Relaxed surfaces of AgMg2InTe4 (I-42m)

Miller indices refer to the conventional cell with roughly a = 6.6 Å, c = 12.9 Å. A slab's termination, or an adsorbate's site, needn't be the most stable one. Unless it was free, the lattice is the bulk crystal's, which may come from another functional.

A (102) slab with H added as an adsorbate (Ag4HIn4Mg8Te16, net moment 1 μB), relaxed in RPBE with the first 16 atoms held:
33
Lattice="6.6548 0 0 0 18.6568 0 0 0 21.4276" pbc="T T F"
Te 5.094 2.223 5.603
Te 4.895 16.296 5.711
Te 4.979 11.493 5.798
Te 5.058 6.867 5.853
Ag 6.231 13.985 6.502
In 6.321 4.464 6.63
Mg 6.27 18.472 6.59
Mg 6.332 9.278 6.704
Ag 3.629 2.088 8.039
Mg 3.545 16.136 8.124
Mg 3.404 6.879 8.167
In 3.531 11.654 8.201
Te 1.752 13.886 8.336
Te 1.82 18.505 8.317
Te 1.822 4.49 8.437
Te 1.856 9.217 8.42
Te 5.162 2.163 10.533
Te 5.088 6.743 10.509
Ag 6.608 9.129 10.617
Te 5.159 11.587 10.603
Te 5.081 16.148 10.576
In 0.182 18.412 10.72
Mg 0.152 4.493 10.78
Mg 0.244 13.95 10.8
Mg 2.99 2.024 12.287
Mg 3.014 11.818 12.346
Ag 2.927 16.056 12.403
Te 1.975 9.141 12.741
In 3.57 6.498 13.031
Te 1.613 18.464 13.138
Te 1.631 4.315 13.185
Te 1.502 13.819 13.283
H 1.216 9.279 14.232
